Relaxed structures from a DFT study of interstitial O in a stack of amorphous SiO2 between Ru(0001) electrodes with 1.1 more O per nm²

They can include metastable forms and reference structures, such as a clean host or a free molecule. Learned potentials proposed many of the starting structures, and made any amorphous part.

A periodic cell (O74Ru75Si36), relaxed in r2SCAN:
185
Lattice="9.7515 0 0 0.3751 9.7442 0 0.5397 -0.2174 29.5115" pbc="T T T"
Ru 9.479 0.531 0.026
Ru 7.589 2.542 0.011
Ru 5.736 4.48 0.014
Ru 1.273 5.788 0.016
Ru 6.489 7.039 0.027
Ru 9.116 7.725 0.033
Ru 4.612 8.959 0.021
Ru 7.238 9.643 0.036
Ru 1.975 8.403 0.063
Ru 3.844 0.794 2.036
Ru 6.469 1.449 2.029
Ru 1.973 2.747 2.021
Ru 4.597 3.384 2.033
Ru 5.355 5.988 2.047
Ru 1.219 0.158 2.075
Ru 9.107 2.086 2.06
Ru 7.223 4.042 2.053
Ru 9.851 4.682 2.059
Ru 2.729 5.332 2.083
Ru 7.967 6.64 2.06
Ru 0.816 7.266 2.098
Ru 3.492 7.925 2.087
Ru 6.112 8.582 2.076
Ru 8.738 9.233 2.073
Ru 9.48 0.588 4.205
Ru 2.37 1.239 4.199
Ru 4.989 1.876 4.192
Ru 7.605 2.524 4.208
Ru 0.486 3.176 4.211
Ru 3.11 3.818 4.204
Ru 5.735 4.473 4.206
Ru 8.366 5.123 4.203
Ru 1.233 5.763 4.207
Ru 3.87 6.421 4.207
Ru 6.484 7.066 4.221
Ru 9.113 7.722 4.224
Ru 1.982 8.37 4.204
Ru 4.613 9.031 4.203
Ru 7.232 9.678 4.211
Ru 1.236 0.142 6.34
Ru 3.86 0.793 6.347
Ru 9.112 2.094 6.348
Ru 7.232 4.042 6.348
Ru 7.991 6.62 6.341
Ru 0.876 7.29 6.34
Ru 3.482 7.944 6.348
Ru 6.098 8.589 6.347
Ru 8.744 9.245 6.341
Ru 6.481 1.444 6.375
Ru 1.98 2.742 6.35
Ru 4.611 3.388 6.36
Ru 9.856 4.689 6.354
Ru 2.735 5.341 6.364
Ru 5.349 5.985 6.352
Ru 6.873 -0.054 8.41
Ru 9.503 0.609 8.395
Ru 2.363 1.237 8.408
Ru 4.979 1.892 8.405
Ru 7.599 2.504 8.402
Ru 0.516 3.164 8.404
Ru 3.098 3.827 8.405
Ru 5.707 4.445 8.406
Ru 8.344 5.093 8.428
Ru 1.284 5.775 8.406
Ru 3.847 6.431 8.406
Ru 6.518 7.118 8.404
Ru 9.09 7.757 8.384
Ru 1.999 8.385 8.406
Ru 4.572 9.022 8.407
O 7.825 7.838 10.062
O 8.123 5.205 10.4
Si 8.109 6.63 11.147
O 9.565 6.881 11.854
O 6.882 6.701 12.205
O 5.533 8.953 12.616
O 2.71 0.587 12.86
O 4.32 6.559 12.984
O 1.848 5.656 13.14
Si 5.721 7.381 13.072
Si 0.729 6.854 13.175
Si 4.225 0.244 13.445
O 1.544 8.234 13.38
O 4.977 1.616 13.878
Si 3.323 5.614 13.852
O 4.056 4.165 13.987
Si 2.41 9.386 14.057
O 9.438 6.801 14.416
O 6.206 7.335 14.602
O 3.923 9.053 14.649
O 0.439 2.757 14.719
O 7.989 4.477 14.739
Si 4.398 2.82 14.832
O 1.213 0.39 15.232
O 2.998 6.174 15.345
O 3.01 2.288 15.432
Si 8.711 5.828 15.447
Si 9.062 3.547 15.551
Si 1.481 1.931 15.67
O 5.418 3.048 16.073
O 9.791 4.883 16.223
Si 6.298 7.268 16.195
O 7.74 6.586 16.472
O 8.519 2.556 16.739
Si 3.477 6.565 16.823
O 6.3 8.759 16.794
O 5.104 6.388 16.859
O 1.215 2.341 17.227
O 3.145 8.113 17.187
Si 5.648 2.763 17.661
O 6.322 1.313 17.952
Si 9.563 2.618 18.024
O 2.704 5.71 17.979
Si 6.222 9.544 18.198
O 6.602 3.859 18.34
O 4.203 2.856 18.388
O 4.329 -0.099 18.729
O 9.217 4.049 18.725
Si 3.425 8.683 18.68
O 2.158 9.548 19.106
O 9.602 1.543 19.236
Si 7.741 4.476 19.287
O 7.42 6.056 19.304
O 7.065 8.729 19.3
Si 2.838 6.016 19.589
O 3.725 7.392 19.645
Si 3.659 3.094 19.886
Si 1.215 1.03 19.979
O 2.276 2.264 20.092
Si 7.569 7.442 20.116
O 3.454 4.669 20.201
O 9.135 7.659 20.37
O 1.563 6.365 20.504
O 7.725 3.877 20.795
O 4.821 2.686 20.953
O 0.859 0.407 21.409
Si 10.078 6.858 21.403
O 6.81 7.257 21.542
O 9.393 5.531 22.032
Si 8.508 4.183 22.169
O 3.621 1.063 22.466
Si 4.688 2.281 22.501
O 10.3 7.906 22.619
O 9.429 2.936 22.67
Si 1.307 9.334 22.793
Si 6.724 7.901 23.02
O 7.781 9.161 23.074
O 6.018 1.657 23.165
O 5.249 8.525 23.213
O 7.369 4.382 23.288
O 2.728 8.754 23.283
O 4.178 3.528 23.411
Si 4.073 9.568 23.5
O 0.565 0.729 23.905
Si 6.972 0.671 24.019
Si 9.538 2.142 24.093
O 6.964 6.789 24.177
O 8.088 1.654 24.613
Si 7.087 5.23 24.626
O 3.813 0.551 24.943
Si 4.227 4.155 24.905
O 3.285 5.444 25.07
O 6.304 -0.132 25.244
O 10.134 3.154 25.216
O 5.73 4.625 25.274
O 8.264 5.01 25.702
O 3.651 3.02 25.947
Si 9.662 4.369 26.226
O 0.967 5.606 26.193
Si 3.839 1.464 26.263
O 2.738 7.709 26.294
Si 2.508 6.082 26.35
Si 5.988 -0.159 26.814
O 5.292 1.34 27.058
O 2.748 0.647 27.186
O 5.074 8.6 27.214
Si 3.362 8.699 27.455
O 7.712 9.248 27.561
O 9.504 3.774 27.733
O 3.081 5.5 27.77
Ru 2.844 1.013 29.489
Ru 5.491 1.685 29.469
Ru 0.966 2.98 29.489
Ru 3.653 3.634 29.507
Ru 8.899 4.88 29.486
Ru 4.349 6.154 29.499

A periodic cell (O75Ru75Si36, net moment 3 μB), relaxed in HSE06:
186
Lattice="9.7515 0 0 0.3751 9.7442 0 0.5397 -0.2174 29.5115" pbc="T T T"
Ru 2.325 1.216 0.044
Ru 4.955 1.887 0.014
Ru 0.434 3.226 0.024
Ru 8.383 5.071 0.024
Ru 9.507 0.527 0.073
Ru 7.63 2.56 0.065
Ru 3.128 3.883 0.057
Ru 5.767 4.498 0.07
Ru 1.317 5.789 0.086
Ru 3.789 6.386 0.066
Ru 6.527 7.05 0.077
Ru 9.129 7.738 0.083
Ru 2.015 8.406 0.146
Ru 4.63 8.964 0.08
Ru 7.253 9.647 0.099
Ru 1.24 0.162 2.125
Ru 3.873 0.798 2.072
Ru 6.492 1.455 2.054
Ru 9.133 2.084 2.088
Ru 1.997 2.751 2.05
Ru 4.626 3.389 2.064
Ru 7.244 4.05 2.079
Ru 9.872 4.684 2.09
Ru 2.749 5.331 2.116
Ru 5.382 5.993 2.079
Ru 7.998 6.636 2.089
Ru 0.838 7.268 2.14
Ru 3.524 7.927 2.131
Ru 6.14 8.581 2.117
Ru 8.766 9.238 2.1
Ru 9.499 0.592 4.213
Ru 2.403 1.244 4.207
Ru 5.014 1.886 4.199
Ru 7.636 2.518 4.215
Ru 0.516 3.175 4.212
Ru 3.142 3.813 4.212
Ru 5.75 4.474 4.215
Ru 8.398 5.122 4.208
Ru 1.256 5.768 4.224
Ru 3.904 6.424 4.219
Ru 6.51 7.065 4.224
Ru 9.145 7.725 4.232
Ru 2.008 8.362 4.215
Ru 4.643 9.035 4.21
Ru 7.264 9.682 4.218
Ru 1.261 0.138 6.315
Ru 3.898 0.8 6.341
Ru 9.146 2.089 6.333
Ru 2.014 2.738 6.337
Ru 7.262 4.032 6.312
Ru 9.902 4.679 6.331
Ru 5.379 5.988 6.338
Ru 8.028 6.624 6.315
Ru 0.902 7.297 6.335
Ru 3.516 7.93 6.34
Ru 6.125 8.584 6.339
Ru 8.785 9.238 6.333
Ru 6.502 1.441 6.362
Ru 4.64 3.385 6.365
Ru 2.768 5.333 6.353
Ru 8.346 5.076 8.32
Ru 6.591 7.11 8.348
Ru 9.527 0.599 8.355
Ru 2.391 1.225 8.362
Ru 5.015 1.885 8.372
Ru 7.619 2.499 8.357
Ru 0.566 3.176 8.365
Ru 3.086 3.818 8.368
Ru 5.832 4.462 8.392
Ru 1.332 5.777 8.375
Ru 3.841 6.432 8.364
Ru 9.086 7.722 8.37
Ru 2.047 8.368 8.364
Ru 4.605 9.032 8.363
Ru 7.286 9.672 8.354
O 7.858 7.62 10.037
O 7.65 5.003 10.175
Si 7.948 6.329 11.092
O 9.423 6.233 11.751
O 2.779 0.3 12.192
O 6.784 6.496 12.164
O 5.489 8.73 12.529
O 1.352 8.007 12.653
Si 0.654 6.58 13.006
O 1.848 5.494 13.145
O 4.366 6.259 13.099
Si 5.687 7.2 13.116
Si 4.085 0.041 13.205
Si 2.189 9.222 13.276
O 4.705 1.397 13.832
Si 3.263 5.422 13.971
O 0.846 0.432 14.098
O 3.742 3.881 14.11
O 3.508 8.877 14.209
O 9.506 6.703 14.34
O 6.269 7.364 14.579
Si 4.104 2.51 14.915
O 0.438 2.783 14.929
O 8.089 4.443 14.967
Si 1.201 1.422 15.34
O 2.993 6.119 15.398
O 2.767 1.797 15.474
Si 8.809 5.835 15.519
Si 9.164 3.572 15.876
O 5.138 2.866 16.102
Si 6.394 7.37 16.194
O 9.876 4.971 16.412
O 7.833 6.672 16.46
O 0.633 0.777 16.686
O 6.443 8.848 16.738
O 5.167 6.481 16.779
Si 3.545 6.662 16.821
O 8.587 2.565 16.969
O 3.239 8.217 17.139
Si 9.141 1.182 17.684
Si 5.534 2.896 17.696
O 8.072 0.03 17.815
O 2.819 5.841 18.025
Si 6.338 -0.034 18.142
O 6.325 1.607 18.13
O 6.514 4.104 18.178
O 4.625 0.003 18.46
O 4.138 3.105 18.487
Si 3.712 8.875 18.573
O 9.11 4.748 18.849
O 2.143 0.06 19.108
O 9.81 1.603 19.116
Si 7.512 4.767 19.241
O 6.904 6.246 19.429
Si 2.952 6.251 19.602
O 3.878 7.585 19.605
O 6.932 8.911 19.588
Si 1.385 1.193 19.928
Si 3.652 3.345 19.991
O 2.286 2.517 20.232
Si 7.395 7.556 20.23
O 3.511 4.92 20.326
O 9 7.526 20.305
O 1.645 6.646 20.459
O 7.752 4.054 20.716
O 4.806 2.867 21.059
O 0.994 0.519 21.348
Si 10.085 6.941 21.314
O 6.827 7.324 21.751
O 9.552 5.577 22.031
Si 8.544 4.323 22.1
O 10.266 8.054 22.498
O 3.677 1.116 22.565
Si 4.692 2.368 22.561
O 9.372 3.033 22.668
Si 1.324 9.438 22.707
O 6.036 1.79 23.25
Si 6.724 7.985 23.188
O 7.765 9.251 23.24
O 7.425 4.582 23.252
O 2.695 8.849 23.349
O 5.242 8.582 23.439
O 4.139 3.557 23.533
Si 3.678 -0.116 23.596
O 0.531 0.819 23.832
Si 6.976 0.805 24.102
Si 9.537 2.23 24.062
O 6.986 6.893 24.376
Si 7.143 5.304 24.65
O 8.113 1.769 24.684
Si 4.287 4.193 24.993
O 3.76 0.605 25.075
O 10.18 3.198 25.228
O 3.365 5.49 25.211
O 5.806 4.638 25.304
O 6.289 0.076 25.375
O 8.309 5.028 25.745
O 3.734 3.084 26.098
Si 9.696 4.377 26.254
O 1.015 5.608 26.314
Si 3.851 1.519 26.373
Si 2.542 6.108 26.447
O 2.754 7.737 26.414
Si 6.004 -0.088 26.919
O 2.774 0.694 27.338
O 5.276 1.381 27.261
O 5.099 8.649 27.342
Si 3.385 8.737 27.541
O 7.723 9.268 27.654
O 9.528 3.784 27.791
O 3.114 5.538 27.89

A periodic cell (O75Ru75Si36, net moment 1.5 μB), relaxed in HSE06:
186
Lattice="9.7515 0 0 0.3751 9.7442 0 0.5397 -0.2174 29.5115" pbc="T T T"
Ru 2.291 1.164 0.042
Ru 4.935 1.835 0.02
Ru 0.401 3.163 0.047
Ru 8.346 5.014 0.046
Ru 9.472 0.474 0.086
Ru 7.581 2.505 0.078
Ru 3.092 3.813 0.069
Ru 5.713 4.425 0.079
Ru 1.27 5.721 0.089
Ru 3.757 6.316 0.064
Ru 6.487 7.007 0.092
Ru 9.082 7.68 0.094
Ru 4.592 8.898 0.089
Ru 7.218 9.583 0.114
Ru 1.973 8.343 0.151
Ru 1.197 0.108 2.128
Ru 3.83 0.733 2.074
Ru 6.452 1.4 2.067
Ru 9.089 2.028 2.103
Ru 1.95 2.694 2.057
Ru 4.582 3.332 2.07
Ru 7.195 3.991 2.095
Ru 9.825 4.631 2.096
Ru 2.708 5.277 2.123
Ru 5.336 5.931 2.087
Ru 7.954 6.579 2.103
Ru 0.792 7.211 2.145
Ru 3.48 7.872 2.138
Ru 6.093 8.53 2.119
Ru 8.722 9.18 2.112
Ru 9.46 0.541 4.222
Ru 2.357 1.191 4.213
Ru 4.972 1.825 4.205
Ru 7.589 2.468 4.229
Ru 0.466 3.122 4.228
Ru 3.091 3.767 4.22
Ru 5.711 4.423 4.225
Ru 8.344 5.07 4.231
Ru 1.211 5.714 4.227
Ru 3.855 6.36 4.225
Ru 6.463 7.015 4.235
Ru 9.103 7.661 4.241
Ru 1.958 8.311 4.222
Ru 4.6 8.982 4.216
Ru 7.211 9.632 4.23
Ru 1.217 0.089 6.323
Ru 3.846 0.735 6.329
Ru 9.092 2.046 6.335
Ru 1.952 2.694 6.33
Ru 7.214 3.984 6.343
Ru 7.975 6.565 6.329
Ru 0.856 7.241 6.336
Ru 3.464 7.897 6.334
Ru 6.069 8.543 6.326
Ru 8.731 9.196 6.327
Ru 6.455 1.401 6.374
Ru 4.592 3.336 6.351
Ru 9.827 4.633 6.356
Ru 2.715 5.29 6.358
Ru 5.332 5.935 6.351
Ru 9.046 7.712 8.341
Ru 9.496 0.535 8.358
Ru 2.346 1.185 8.361
Ru 4.963 1.849 8.373
Ru 7.589 2.46 8.385
Ru 0.507 3.129 8.375
Ru 3.071 3.785 8.365
Ru 5.672 4.397 8.384
Ru 8.319 5.051 8.427
Ru 1.267 5.707 8.372
Ru 3.814 6.355 8.367
Ru 6.531 7.081 8.355
Ru 1.988 8.341 8.373
Ru 4.546 8.97 8.376
Ru 7.243 9.616 8.367
O 7.802 7.838 10.007
O 8.078 5.225 10.384
Si 8.052 6.648 11.125
O 9.478 6.891 11.89
O 6.805 6.781 12.152
O 5.497 9.045 12.618
O 2.694 0.687 12.81
O 4.287 6.643 13.016
Si 5.684 7.47 13.059
O 1.822 5.748 13.152
Si 0.712 6.951 13.154
O 1.53 8.339 13.212
Si 4.183 0.333 13.443
O 4.914 1.696 13.928
Si 3.289 5.697 13.876
O 4.013 4.247 14.001
Si 2.353 9.474 13.966
O 7.986 4.751 14.477
O 9.54 6.983 14.489
O 6.204 7.444 14.577
O 3.84 9.134 14.611
O 10.018 2.758 14.66
Si 4.265 2.888 14.851
O 1.109 0.426 15.136
O 2.825 2.374 15.31
Si 8.885 3.672 15.307
Si 8.709 5.971 15.389
O 2.96 6.235 15.378
Si 1.326 1.96 15.612
O 9.649 4.872 16.148
O 7.842 2.74 16.197
O 5.164 3.109 16.175
Si 6.28 7.343 16.167
O 7.729 6.678 16.438
O 5.107 6.429 16.817
O 6.249 8.817 16.795
O 8.508 1.702 16.931
Si 3.481 6.582 16.854
O 1.133 2.353 17.183
O 3.154 8.111 17.285
Si 5.486 2.765 17.729
O 6.195 1.338 18.008
O 2.757 5.684 18.012
Si 9.523 2.391 18.069
Si 6.229 9.536 18.233
O 4.066 2.773 18.504
O 9.005 3.845 18.531
O 6.392 3.876 18.458
Si 3.459 8.633 18.789
O 4.757 9.548 18.876
O 7.158 8.685 19.241
O 2.226 9.527 19.237
Si 7.665 4.394 19.28
O 7.484 5.997 19.336
O 9.678 1.469 19.37
Si 2.841 5.967 19.63
O 3.728 7.329 19.733
Si 3.629 3.056 20.019
Si 1.266 0.97 20.137
Si 7.589 7.408 20.119
O 2.259 2.239 20.297
O 3.443 4.637 20.282
O 1.53 6.304 20.496
O 9.134 7.627 20.461
O 7.8 3.802 20.787
O 4.802 2.648 21.07
O 0.887 0.311 21.534
Si 10.086 6.791 21.452
O 6.769 7.282 21.52
O 9.414 5.454 22.07
Si 8.528 4.109 22.191
O 3.596 1 22.579
Si 4.661 2.216 22.609
O 9.426 2.865 22.74
O 10.339 7.805 22.691
Si 1.308 9.244 22.916
Si 6.704 7.857 23.029
O 7.762 9.108 23.145
O 5.984 1.583 23.268
O 7.365 4.321 23.283
O 5.239 8.476 23.285
O 4.148 3.459 23.515
O 2.722 8.695 23.451
Si 4.07 9.511 23.617
O 0.524 0.647 24.001
Si 6.951 0.6 24.109
Si 9.517 2.074 24.167
O 6.96 6.718 24.15
Si 7.098 5.171 24.623
O 8.063 1.599 24.678
Si 4.243 4.095 24.999
O 3.836 0.496 25.056
O 3.306 5.379 25.186
O 10.115 3.083 25.291
O 5.755 4.571 25.302
O 6.684 9.544 25.348
O 8.281 4.971 25.695
O 3.707 2.959 26.061
Si 9.649 4.318 26.28
O 0.974 5.536 26.26
Si 3.865 1.402 26.379
Si 2.506 6.021 26.445
O 2.74 7.645 26.389
Si 6.37 9.503 26.919
O 5.313 1.263 27.181
O 2.764 0.592 27.294
O 5.068 8.539 27.33
Si 3.35 8.633 27.555
O 7.711 9.129 27.654
O 9.459 3.748 27.792
O 3.067 5.442 27.869

A periodic cell (O75Ru75Si36, net moment 0.9 μB), relaxed in HSE06:
186
Lattice="9.7515 0 0 0.3751 9.7442 0 0.5397 -0.2174 29.5115" pbc="T T T"
Ru 2.322 1.221 0.042
Ru 4.952 1.892 0.012
Ru 0.432 3.229 0.023
Ru 8.381 5.076 0.023
Ru 9.505 0.532 0.07
Ru 7.627 2.564 0.063
Ru 3.125 3.888 0.055
Ru 5.764 4.503 0.068
Ru 1.315 5.794 0.083
Ru 3.788 6.39 0.065
Ru 6.525 7.054 0.076
Ru 9.127 7.742 0.08
Ru 2.013 8.411 0.143
Ru 4.628 8.968 0.078
Ru 7.251 9.652 0.098
Ru 1.994 2.755 2.048
Ru 1.239 0.167 2.123
Ru 3.87 0.801 2.069
Ru 6.489 1.46 2.051
Ru 9.13 2.088 2.086
Ru 4.624 3.394 2.062
Ru 7.243 4.054 2.076
Ru 9.869 4.688 2.088
Ru 2.746 5.335 2.115
Ru 5.379 5.998 2.077
Ru 7.996 6.641 2.087
Ru 0.836 7.272 2.137
Ru 3.521 7.932 2.129
Ru 6.139 8.585 2.115
Ru 8.763 9.243 2.097
Ru 9.496 0.596 4.21
Ru 2.4 1.249 4.205
Ru 5.012 1.891 4.196
Ru 7.633 2.522 4.213
Ru 0.514 3.18 4.21
Ru 3.14 3.817 4.21
Ru 5.747 4.478 4.213
Ru 8.395 5.126 4.207
Ru 1.253 5.773 4.223
Ru 3.902 6.429 4.218
Ru 6.507 7.07 4.223
Ru 9.143 7.73 4.229
Ru 2.005 8.367 4.212
Ru 4.641 9.04 4.207
Ru 7.261 9.686 4.217
Ru 1.259 0.142 6.312
Ru 3.895 0.804 6.34
Ru 9.143 2.095 6.331
Ru 2.011 2.742 6.335
Ru 7.259 4.035 6.309
Ru 9.899 4.683 6.329
Ru 5.375 5.993 6.338
Ru 8.026 6.629 6.312
Ru 0.9 7.302 6.333
Ru 3.513 7.933 6.337
Ru 6.122 8.589 6.337
Ru 8.783 9.242 6.331
Ru 6.498 1.446 6.36
Ru 4.638 3.389 6.362
Ru 2.765 5.337 6.351
Ru 8.343 5.08 8.318
Ru 6.588 7.113 8.345
Ru 9.524 0.604 8.353
Ru 2.387 1.227 8.36
Ru 5.011 1.889 8.369
Ru 7.617 2.502 8.356
Ru 0.564 3.182 8.363
Ru 3.086 3.823 8.366
Ru 5.829 4.468 8.391
Ru 1.328 5.782 8.373
Ru 3.838 6.434 8.362
Ru 9.083 7.725 8.368
Ru 2.045 8.374 8.363
Ru 4.602 9.038 8.362
Ru 7.284 9.676 8.352
O 7.855 7.623 10.037
O 7.638 5.006 10.172
Si 7.943 6.331 11.089
O 9.421 6.229 11.744
O 2.769 0.301 12.192
O 6.785 6.498 12.169
O 5.48 8.729 12.519
O 1.347 8.003 12.652
Si 0.651 6.575 13.001
O 1.847 5.491 13.143
O 4.366 6.256 13.099
Si 5.683 7.203 13.114
Si 4.079 0.04 13.2
Si 2.184 9.219 13.277
O 4.702 1.394 13.828
Si 3.261 5.42 13.971
O 0.842 0.425 14.104
O 3.74 3.879 14.113
O 3.505 8.873 14.206
O 9.499 6.695 14.332
O 6.26 7.381 14.577
Si 4.104 2.506 14.915
O 0.443 2.779 14.935
O 8.09 4.434 14.969
Si 1.203 1.416 15.344
O 2.991 6.12 15.397
O 2.769 1.79 15.475
Si 8.807 5.83 15.516
Si 9.168 3.569 15.88
O 5.141 2.86 16.1
Si 6.391 7.371 16.192
O 9.876 4.971 16.412
O 7.83 6.67 16.451
O 0.637 0.772 16.692
O 6.441 8.845 16.746
O 5.168 6.476 16.774
Si 3.546 6.66 16.82
O 8.592 2.562 16.973
O 3.246 8.216 17.141
Si 9.145 1.178 17.688
Si 5.536 2.894 17.695
O 8.073 0.028 17.817
O 2.82 5.839 18.024
Si 6.34 -0.037 18.148
O 6.326 1.605 18.133
O 6.517 4.101 18.18
O 4.628 0.001 18.474
O 4.138 3.103 18.483
Si 3.716 8.869 18.578
O 9.115 4.743 18.847
O 2.142 0.047 19.115
O 9.813 1.598 19.119
Si 7.517 4.763 19.241
O 6.91 6.243 19.429
Si 2.955 6.246 19.601
O 3.884 7.577 19.605
O 6.939 8.908 19.593
Si 1.388 1.186 19.932
Si 3.656 3.339 19.988
O 2.292 2.507 20.233
Si 7.401 7.552 20.232
O 3.511 4.913 20.325
O 9.006 7.522 20.309
O 1.65 6.644 20.46
O 7.759 4.052 20.717
O 4.813 2.863 21.054
Si 10.091 6.937 21.316
O 0.993 0.516 21.352
O 6.832 7.318 21.753
O 9.56 5.572 22.033
Si 8.551 4.318 22.101
O 10.272 8.048 22.502
O 3.683 1.114 22.563
Si 4.7 2.365 22.557
O 9.38 3.027 22.668
Si 1.328 9.434 22.709
O 6.044 1.786 23.244
Si 6.73 7.981 23.189
O 7.773 9.246 23.242
O 7.434 4.577 23.255
O 2.703 8.846 23.346
O 5.25 8.581 23.437
O 4.149 3.557 23.528
Si 3.684 -0.118 23.593
O 0.539 0.814 23.837
Si 6.982 0.802 24.1
Si 9.543 2.225 24.062
O 6.991 6.89 24.377
O 8.119 1.765 24.683
Si 7.149 5.3 24.651
Si 4.292 4.192 24.988
O 3.763 0.603 25.072
O 10.185 3.194 25.229
O 3.37 5.489 25.208
O 5.81 4.635 25.303
O 6.291 0.077 25.373
O 8.314 5.025 25.747
O 3.734 3.083 26.091
Si 9.701 4.373 26.254
O 1.021 5.602 26.315
Si 3.851 1.519 26.369
Si 2.549 6.104 26.446
O 2.757 7.734 26.415
Si 6.004 -0.086 26.917
O 2.774 0.696 27.333
O 5.276 1.383 27.256
O 5.1 8.652 27.341
Si 3.385 8.739 27.539
O 7.723 9.272 27.653
O 9.529 3.782 27.791
O 3.119 5.533 27.889

A periodic cell (O74Ru75Si36, net moment 3.2 μB), relaxed in HSE06:
185
Lattice="9.7515 0 0 0.3751 9.7442 0 0.5397 -0.2174 29.5115" pbc="T T T"
Ru 2.271 1.202 0.046
Ru 4.911 1.872 0.021
Ru 0.383 3.203 0.031
Ru 8.329 5.053 0.032
Ru 9.455 0.51 0.078
Ru 7.566 2.535 0.075
Ru 3.077 3.855 0.066
Ru 5.711 4.474 0.078
Ru 1.263 5.769 0.084
Ru 3.738 6.362 0.066
Ru 6.472 7.028 0.084
Ru 9.075 7.716 0.087
Ru 1.961 8.386 0.145
Ru 4.579 8.943 0.082
Ru 7.203 9.625 0.107
Ru 1.186 0.141 2.127
Ru 3.817 0.774 2.076
Ru 6.437 1.434 2.061
Ru 9.077 2.063 2.094
Ru 1.94 2.731 2.056
Ru 4.57 3.368 2.071
Ru 7.191 4.027 2.085
Ru 9.817 4.664 2.093
Ru 2.693 5.309 2.119
Ru 5.324 5.972 2.087
Ru 7.943 6.615 2.094
Ru 0.784 7.246 2.142
Ru 3.47 7.906 2.133
Ru 6.085 8.559 2.122
Ru 8.712 9.216 2.105
Ru 9.444 0.572 4.217
Ru 2.346 1.222 4.21
Ru 4.959 1.862 4.202
Ru 7.58 2.499 4.221
Ru 0.457 3.157 4.22
Ru 3.084 3.793 4.218
Ru 5.696 4.452 4.22
Ru 8.34 5.102 4.216
Ru 1.198 5.744 4.228
Ru 3.847 6.401 4.221
Ru 6.456 7.044 4.229
Ru 9.089 7.7 4.237
Ru 1.951 8.341 4.216
Ru 4.587 9.013 4.214
Ru 7.207 9.66 4.223
Ru 1.206 0.116 6.314
Ru 3.839 0.775 6.339
Ru 9.085 2.07 6.333
Ru 1.955 2.715 6.335
Ru 7.208 4.011 6.322
Ru 9.834 4.659 6.343
Ru 5.323 5.973 6.345
Ru 7.964 6.599 6.324
Ru 0.848 7.275 6.332
Ru 3.456 7.907 6.337
Ru 6.069 8.559 6.341
Ru 8.727 9.219 6.332
Ru 6.447 1.422 6.365
Ru 4.581 3.358 6.36
Ru 2.709 5.313 6.352
Ru 9.47 0.577 8.357
Ru 2.333 1.201 8.362
Ru 4.957 1.867 8.369
Ru 7.556 2.479 8.365
Ru 0.508 3.153 8.369
Ru 3.043 3.799 8.368
Ru 5.725 4.423 8.374
Ru 8.296 5.055 8.353
Ru 1.271 5.754 8.375
Ru 3.79 6.406 8.366
Ru 6.532 7.092 8.367
Ru 9.032 7.709 8.361
Ru 1.994 8.356 8.367
Ru 4.543 9.004 8.364
Ru 7.231 9.652 8.355
O 7.845 7.654 10.059
O 7.869 5.021 10.283
Si 8.073 6.394 11.108
O 9.568 6.423 11.756
O 2.962 0.425 12.21
O 6.964 6.541 12.268
O 5.67 8.817 12.529
O 1.554 8.128 12.699
O 4.463 6.391 13.045
Si 0.798 6.722 12.998
O 1.956 5.587 13.148
Si 5.818 7.282 13.104
Si 4.28 0.147 13.187
Si 2.381 9.353 13.297
O 4.939 1.498 13.794
Si 3.399 5.511 13.909
O 3.978 3.999 14.049
O 1.032 0.568 14.122
O 3.703 9.025 14.236
O 9.646 6.893 14.338
O 6.269 7.452 14.625
Si 4.34 2.627 14.843
O 0.629 2.963 14.885
O 8.233 4.612 14.93
Si 1.422 1.62 15.288
O 2.985 1.963 15.406
O 3.133 6.142 15.371
Si 8.945 6.008 15.492
Si 9.335 3.755 15.811
O 5.358 2.911 16.073
Si 6.435 7.382 16.215
O 10.034 5.147 16.354
O 7.936 6.825 16.436
O 0.938 1.049 16.713
O 5.245 6.478 16.846
Si 3.612 6.607 16.83
O 6.394 8.862 16.841
O 8.728 2.71 16.873
O 3.238 8.155 17.167
Si 9.342 1.37 17.593
Si 5.706 2.842 17.671
O 6.399 1.411 18.021
O 2.866 5.753 17.995
Si 5.89 -0.096 18.241
O 6.696 3.97 18.221
O 4.304 2.987 18.463
O 4.347 0.014 18.677
Si 3.485 8.746 18.662
O 9.221 4.807 18.874
O 9.785 1.662 19.134
O 2.228 9.582 19.162
Si 7.679 4.723 19.268
O 6.959 6.188 19.405
O 7.027 8.875 19.422
Si 2.906 6.103 19.596
O 3.805 7.473 19.638
Si 3.736 3.209 19.948
Si 1.322 1.131 19.964
O 2.391 2.332 20.111
Si 7.423 7.514 20.181
O 3.489 4.771 20.277
O 9.02 7.556 20.292
O 1.606 6.506 20.448
O 7.739 3.989 20.748
O 4.854 2.781 21.055
Si 10.067 6.893 21.311
O 0.912 0.567 21.406
O 6.781 7.396 21.667
O 9.478 5.571 22.044
Si 8.514 4.275 22.13
O 10.275 8.023 22.47
O 3.639 1.12 22.56
Si 4.684 2.35 22.585
O 9.367 3.004 22.702
Si 1.286 9.424 22.742
Si 6.698 7.989 23.149
O 7.753 9.243 23.224
O 6.003 1.752 23.288
O 7.377 4.527 23.256
O 2.679 8.842 23.323
O 5.216 8.583 23.381
O 4.134 3.574 23.502
Si 3.656 -0.117 23.593
O 0.49 0.779 23.88
Si 6.951 0.766 24.136
Si 9.508 2.205 24.108
O 6.958 6.865 24.293
Si 7.105 5.286 24.641
O 8.079 1.743 24.711
Si 4.246 4.19 24.986
O 3.743 0.591 25.059
O 10.149 3.185 25.248
O 3.317 5.479 25.192
O 5.762 4.646 25.299
O 6.262 -0.004 25.372
O 8.279 5.028 25.719
O 3.696 3.059 26.057
Si 9.662 4.383 26.263
O 0.974 5.616 26.279
Si 3.819 1.499 26.372
Si 2.504 6.104 26.442
O 2.725 7.731 26.395
Si 5.965 -0.119 26.932
O 5.25 1.364 27.226
O 2.735 0.678 27.316
O 5.055 8.63 27.336
Si 3.338 8.72 27.55
O 7.693 9.256 27.652
O 9.487 3.795 27.783
O 3.064 5.522 27.872
